Relaxed structures: P-1 In4Sn3O12(001) on R-3c RhF3(0001)

2 cells of In4Sn3O12(001) on 4 of RhF3(0001), with [110] along [1-100]; the film is strained by +4.2% and +1.8% in the plane and −2.8% along its normal. The learned potential PET-MAD placed the film on the substrate, for up to three pairs of terminations. DFT then relaxed up to 6 Å on each side of the interface, with the rest of the substrate held and the rest of the film rigid, and the same atoms of each slab alone.

The interface (120 F, 32 In, 96 O, 40 Rh and 24 Sn atoms), relaxed in r2SCAN+rVV10:
312
Lattice="-7.2556 -4.189 0 4.8371 -8.3781 0 0 0 60.48" pbc="T T F"
F -3.617 -8.322 7.326
F -6.036 -4.133 7.326
F -0.829 -7.703 7.367
F -3.247 -3.514 7.367
Rh -1.99 -9.345 7.527
Rh -4.409 -5.156 7.527
F -3.123 -10.989 7.705
F -0.224 -10.158 7.749
F -5.542 -6.8 7.705
F -2.643 -5.969 7.749
F 1.483 -5.414 7.727
F -0.935 -1.225 7.727
F 1.701 -8.494 7.835
F -0.717 -4.305 7.835
Rh 0.163 -8.556 8.841
Rh 4.748 -8.334 8.773
Rh -2.255 -4.367 8.841
Rh 2.33 -4.145 8.773
F -1.563 -11.143 9.946
F -3.982 -6.954 9.946
F 0.787 -7.011 9.935
F 3.16 -5.578 9.911
F -1.631 -2.822 9.935
F 0.742 -1.389 9.911
F -1.564 -8.414 10.032
F -3.982 -4.225 10.032
F 0.975 -9.773 10.135
F 3.255 -8.393 10.055
F -1.443 -5.584 10.135
F 0.836 -4.204 10.055
Rh -2.394 -6.994 11.129
Rh 2.402 -6.973 11.099
Rh -4.813 -2.805 11.129
Rh -0.016 -2.784 11.099
F -0.791 -9.749 12.25
F -3.254 -8.378 12.25
F 1.583 -8.378 12.25
F -0.791 -7.007 12.25
F 4.046 -7.007 12.25
F -3.21 -5.56 12.25
F 1.627 -5.56 12.25
F -5.673 -4.189 12.25
F -0.836 -4.189 12.25
F -3.21 -2.818 12.25
F 1.627 -2.818 12.25
F -0.791 -1.371 12.25
Rh -2.418 -9.774 13.379
Rh -4.837 -5.585 13.379
Rh 0 -5.585 13.379
Rh -2.418 -1.396 13.379
F -1.583 -11.171 14.507
F 0.791 -9.8 14.507
F -1.627 -8.352 14.507
F 3.21 -8.352 14.507
F -4.001 -6.982 14.507
F 0.836 -6.982 14.507
F -1.627 -5.611 14.507
F 3.21 -5.611 14.507
F -4.046 -4.163 14.507
F 0.791 -4.163 14.507
F -1.583 -2.793 14.507
F 0.791 -1.422 14.507
Rh 0 -8.378 15.636
Rh -2.419 -4.189 15.636
Rh 2.419 -4.189 15.636
Rh 0 0 15.636
F -3.21 -11.145 16.764
F -0.836 -9.774 16.764
F -3.21 -8.404 16.764
F 1.627 -8.404 16.764
F -5.628 -6.956 16.764
F -0.791 -6.956 16.764
F -3.254 -5.585 16.764
F 1.583 -5.585 16.764
F -5.628 -4.215 16.764
F -0.791 -4.215 16.764
F -3.21 -2.767 16.764
F -0.836 -1.396 16.764
Rh -2.418 -6.982 17.893
Rh 2.418 -6.982 17.893
Rh -4.837 -2.793 17.893
Rh 0 -2.793 17.893
F -1.627 -11.196 19.021
F 0.791 -9.749 19.021
F -1.583 -8.378 19.021
F 3.254 -8.378 19.021
F -4.046 -7.007 19.021
F 0.791 -7.007 19.021
F -1.627 -5.56 19.021
F 3.21 -5.56 19.021
F -4.001 -4.189 19.021
F 0.836 -4.189 19.021
F -1.627 -2.818 19.021
F 0.791 -1.371 19.021
Rh -2.418 -9.774 20.15
Rh -4.837 -5.585 20.15
Rh 0 -5.585 20.15
Rh -2.418 -1.396 20.15
F -0.791 -9.8 21.278
F -3.21 -8.352 21.278
F 1.627 -8.352 21.278
F -0.836 -6.982 21.278
F 4.001 -6.982 21.278
F -3.21 -5.611 21.278
F 1.627 -5.611 21.278
F -5.628 -4.163 21.278
F -0.791 -4.163 21.278
F -3.254 -2.793 21.278
F 1.583 -2.793 21.278
F -0.791 -1.422 21.278
Rh 0 -8.378 22.407
Rh -2.419 -4.189 22.407
Rh 2.418 -4.189 22.407
Rh 0 0 22.407
F -1.633 -11.135 23.522
F 0.848 -9.75 23.535
F -1.634 -8.368 23.526
F 0.844 -6.982 23.534
F -1.58 -5.568 23.534
F -4.048 -4.203 23.51
F -1.575 -2.776 23.501
F 0.783 -1.485 23.496
F -4.006 -9.751 23.564
F 3.24 -8.389 23.566
F -4.094 -6.951 23.553
F 0.799 -4.233 23.567
Rh -0.001 -11.153 24.625
Rh -2.453 -6.946 24.64
Rh 2.447 -6.972 24.695
Rh -0.018 -2.84 24.732
F -5.814 -4.295 25.499
F -3.084 -2.675 25.617
F -0.817 -9.735 25.733
F -0.767 -6.957 25.695
F 1.72 -8.47 25.763
F -3.337 -8.262 25.803
F -3.341 -5.583 25.768
F 1.65 -5.542 25.81
F -3.22 -11.127 25.885
F -0.744 -1.416 25.894
F -0.863 -4.163 25.967
F 1.446 -2.935 26.073
Rh -2.47 -9.655 26.895
Rh 0.031 -5.643 26.95
Rh -5.03 -5.467 26.863
Rh -2.372 -1.455 27.003
F -4.235 -3.808 27.336
F 0.905 -7.217 27.721
F -1.59 -10.995 27.979
F -1.525 -5.821 28.147
F 0.88 -9.803 28.159
F -3.877 -9.419 28.156
F -6.466 -5.201 28.218
F -1.817 -2.817 28.375
F 3.199 -8.549 28.463
F -4.091 -6.115 28.57
F 0.589 -4.562 28.557
Rh -2.987 -4.415 28.748
Rh 1.414 -8.271 29.336
In -1.675 -12.031 29.771
F -0.507 -8.152 29.785
O -4.361 -3.571 29.84
In -0.306 -5.716 30.246
O 1.654 -6.539 30.257
O -1.98 -4.482 30.433
O -2.47 -10.249 30.582
O 1.741 -9.369 31.011
O -4.433 -7.462 31.176
Sn 3.008 -5.319 31.188
O 0.085 -0.749 31.272
Sn -3.188 -3.058 31.394
In 0.766 -2.689 31.62
In -0.891 -9.073 31.749
O -1.051 -6.861 31.873
O 0.733 -4.759 31.916
O -0.248 -11.042 32.187
O -1.552 -2.572 32.579
O -2.798 -8.827 32.712
In 3.161 -8.737 32.663
In -3.002 -6.65 32.73
O 2.552 -6.657 32.821
O -3.508 -4.595 32.87
O 0.379 -8.377 33.371
Sn 0.532 -6.257 33.441
O -5.766 -6.139 33.41
Sn -5.383 -4.095 33.646
O -2.452 -11.913 34.011
O -1.201 -5.516 34.163
In -3.352 -9.788 34.414
In -2.033 -3.477 34.411
O 1.745 -4.936 34.669
O 2.632 -9.264 34.794
O -3.478 -7.109 34.828
O -4.231 -2.855 34.813
Sn 0.584 -9.184 35.224
Sn -5.5 -7.118 35.213
O -1.506 -9.26 35.633
O -0.296 -2.976 35.633
O 0.432 -7.145 35.667
O -5.614 -5.051 35.667
In 4.37 -8.576 35.995
In -1.676 -6.481 35.995
O 3.532 -6.489 36.268
O -2.514 -4.394 36.268
In 1.604 -5.902 36.972
In -4.443 -3.808 36.972
O 0.682 -9.993 37.102
O 1.892 -3.709 37.102
Sn -2.2 -9.76 37.527
Sn -0.991 -3.476 37.527
O -2.428 -7.607 37.617
O -1.219 -1.323 37.617
O -1.669 -11.749 37.671
O -0.46 -5.465 37.671
O -3.995 -9.552 38.631
O 1.296 -7.502 38.584
O -4.751 -5.408 38.584
O -2.786 -3.268 38.631
Sn 1.827 -9.492 38.728
Sn -4.22 -7.398 38.728
O -1.053 -9.258 39.153
O 0.157 -2.974 39.153
In -0.765 -7.062 39.279
In 0.444 -0.778 39.279
O 3.352 -8.573 39.985
O -2.694 -6.479 39.985
In 2.514 -6.487 40.257
In -3.533 -4.392 40.257
O 1.136 -9.992 40.622
O -4.911 -7.898 40.622
O 0.408 -5.819 40.582
O -5.639 -3.725 40.582
Sn -0.925 -10.078 41.038
Sn 0.284 -3.794 41.038
O -2.985 -10.034 41.385
O -1.776 -3.75 41.385
O -0.939 -8.05 41.606
O 0.27 -1.767 41.606
In -3.116 -7.42 41.852
In -1.907 -1.136 41.852
O 2.027 -7.45 42.13
O -4.02 -5.356 42.13
O -0.82 -10.944 42.901
Sn 0.215 -6.803 42.874
Sn -5.831 -4.708 42.874
O 0.389 -4.661 42.901
In 3.702 -6.419 43.393
In -2.345 -4.324 43.393
O 4.262 -8.488 43.549
O -1.784 -6.393 43.549
O -3.743 -8.387 43.57
O -2.534 -2.103 43.57
O 1.736 -6.281 44.429
O -4.31 -4.187 44.429
O -0.223 -8.274 44.453
O 0.986 -1.991 44.453
In 0.337 -10.344 44.607
In 1.546 -4.061 44.607
O -2.401 -10.006 45.101
Sn -2.222 -7.864 45.128
O -1.192 -3.722 45.101
Sn -1.012 -1.581 45.128
O 2.011 -9.315 45.867
O -4.035 -7.22 45.867
In 1.111 -7.25 46.146
In -4.936 -5.155 46.146
O -1.065 -6.617 46.396
O 0.144 -0.333 46.396
O -0.231 -10.92 46.614
O 0.978 -4.637 46.614
Sn -2.29 -10.873 46.964
Sn -1.081 -4.59 46.964
O -2.414 -8.847 47.413
O 2.904 -6.773 47.379
O -3.142 -4.678 47.379
O -1.205 -2.564 47.413
In 1.524 -10.278 47.741
In -4.522 -8.183 47.741
O 0.696 -8.191 48.026
O -5.351 -6.096 48.026
In -1.231 -7.59 48.724
In -0.021 -1.307 48.724
O -2.095 -11.707 48.856
O -0.886 -5.423 48.856
Sn 2.179 -7.225 49.236
Sn -3.867 -5.131 49.236
O 1.992 -5.105 49.335
O -4.054 -3.011 49.335
O 2.777 -9.201 49.472
O -3.269 -7.107 49.472
O -1.523 -9.222 50.245
O -0.314 -2.939 50.245
O 0.46 -7.028 50.42
O -5.587 -4.933 50.42
Sn -0.961 -11.177 50.556
Sn 0.248 -4.894 50.556
In -3.566 -8.757 50.946
O 3.301 -6.7 50.853
O -2.745 -4.606 50.853
In -2.356 -2.473 50.946
O 0.569 -10.293 51.703
O 1.779 -4.009 51.703
In -0.065 -8.31 52.015
In 1.145 -2.026 52.015
O -1.874 -11.604 52.376
Sn 3.488 -7.948 52.42
O -2.144 -7.815 52.377
Sn -2.559 -5.853 52.42
O -0.664 -5.32 52.376
O -0.934 -1.532 52.377
O 1.689 -7.888 53.113
O -4.358 -5.793 53.113

The strained slab of P-1 In4Sn3O12(001) alone (32 In, 96 O and 24 Sn atoms), relaxed in r2SCAN+rVV10:
152
Lattice="-7.2556 -4.189 0 4.8371 -8.3781 0 0 0 38.4" pbc="T T F"
O 1.722 -5.86 7.556
O -4.325 -3.765 7.555
O -2.392 -10.007 8.087
O -1.183 -3.723 8.087
In -1.416 -11.854 8.158
In -0.206 -5.571 8.158
Sn -4.216 -9.413 8.893
Sn -3.007 -3.129 8.893
O 1.447 -9.51 8.985
O -4.599 -7.416 8.985
O -1.353 -7.027 9.008
O -0.144 -0.744 9.008
In -0.741 -9.039 9.417
In 0.468 -2.755 9.417
O -0.543 -11.117 9.951
O 0.666 -4.833 9.951
O -2.769 -8.844 10.423
In 2.987 -8.783 10.389
In -3.059 -6.688 10.39
O -1.56 -2.561 10.423
O 2.574 -6.672 10.463
O -3.473 -4.577 10.462
O 0.232 -8.233 11.135
O -5.814 -6.139 11.135
Sn 0.665 -6.226 11.398
Sn -5.382 -4.132 11.398
O -2.451 -11.928 11.825
O -1.241 -5.644 11.825
In -3.257 -9.879 12.112
In -2.048 -3.595 12.112
O 2.556 -9.131 12.54
O -3.491 -7.036 12.54
O 1.839 -4.962 12.517
O -4.208 -2.867 12.517
Sn 0.56 -9.198 12.952
Sn -5.486 -7.103 12.952
O -1.501 -9.258 13.379
O 0.436 -7.144 13.412
O -5.61 -5.049 13.412
O -0.292 -2.975 13.379
In 4.374 -8.574 13.74
In -1.672 -6.48 13.74
O 3.536 -6.487 14.013
O -2.51 -4.393 14.013
In 1.608 -5.901 14.718
In -4.438 -3.806 14.718
O 0.687 -9.991 14.848
O 1.896 -3.708 14.848
Sn -2.196 -9.758 15.272
Sn -0.987 -3.474 15.272
O -1.665 -11.747 15.416
O -2.424 -7.606 15.362
O -0.456 -5.464 15.416
O -1.215 -1.322 15.362
O 1.3 -7.5 16.329
O -4.746 -5.406 16.329
O -3.991 -9.55 16.377
O -2.782 -3.267 16.377
Sn 1.831 -9.491 16.474
Sn -4.216 -7.396 16.474
O -1.048 -9.256 16.898
O 0.161 -2.973 16.898
In -0.761 -7.06 17.025
In 0.448 -0.777 17.025
O 3.357 -8.572 17.731
O -2.69 -6.477 17.731
In 2.518 -6.485 18.003
In -3.529 -4.391 18.003
O 0.412 -5.817 18.328
O -5.635 -3.723 18.328
O 1.14 -9.991 18.367
O -4.906 -7.896 18.367
Sn -0.921 -10.076 18.783
Sn 0.288 -3.793 18.783
O -2.981 -10.032 19.13
O -1.772 -3.749 19.13
O -0.935 -8.049 19.352
O 0.275 -1.765 19.352
In -3.112 -7.418 19.597
In -1.903 -1.135 19.597
O 2.031 -7.449 19.876
O -4.016 -5.354 19.876
O -0.816 -10.943 20.647
Sn 0.219 -6.801 20.619
Sn -5.827 -4.706 20.619
O 0.393 -4.659 20.647
In 3.706 -6.417 21.139
In -2.341 -4.323 21.139
O 4.266 -8.486 21.294
O -3.739 -8.385 21.316
O -1.78 -6.391 21.294
O -2.529 -2.102 21.316
O -0.219 -8.273 22.198
O 1.74 -6.279 22.175
O -4.306 -4.185 22.175
O 0.99 -1.989 22.198
In 0.341 -10.343 22.352
In 1.55 -4.059 22.352
O -2.397 -10.004 22.847
O -1.188 -3.721 22.847
Sn -2.218 -7.863 22.873
Sn -1.008 -1.579 22.873
O 2.015 -9.313 23.612
O -4.031 -7.219 23.612
In 1.115 -7.248 23.892
In -4.931 -5.154 23.892
O -1.061 -6.615 24.142
O 0.148 -0.332 24.142
O -0.227 -10.919 24.36
O 0.982 -4.635 24.36
Sn -2.286 -10.871 24.71
Sn -1.077 -4.588 24.71
O 2.908 -6.771 25.125
O -3.138 -4.677 25.125
O -2.41 -8.846 25.158
O -1.201 -2.562 25.158
In 1.528 -10.276 25.486
In -4.518 -8.182 25.486
O 0.7 -8.189 25.772
O -5.346 -6.094 25.772
In -1.227 -7.589 26.469
In -0.017 -1.305 26.469
O -2.091 -11.705 26.602
O -0.882 -5.422 26.602
Sn 2.183 -7.224 26.982
Sn -3.863 -5.129 26.982
O 1.997 -5.104 27.08
O -4.05 -3.009 27.08
O 2.781 -9.2 27.217
O -3.265 -7.105 27.217
O -1.519 -9.221 27.991
O -0.31 -2.937 27.991
O 0.464 -7.026 28.166
O -5.583 -4.932 28.166
Sn -0.957 -11.176 28.301
Sn 0.252 -4.892 28.301
O 3.306 -6.699 28.599
O -2.741 -4.604 28.599
In -3.562 -8.755 28.692
In -2.352 -2.471 28.692
O 0.573 -10.291 29.448
O 1.783 -4.008 29.448
In -0.061 -8.308 29.76
In 1.149 -2.025 29.76
O -1.869 -11.602 30.122
O -2.139 -7.814 30.122
O -0.66 -5.319 30.122
O -0.93 -1.53 30.122
Sn 3.492 -7.946 30.165
Sn -2.554 -5.852 30.165
O 1.693 -7.886 30.859
O -4.353 -5.792 30.859
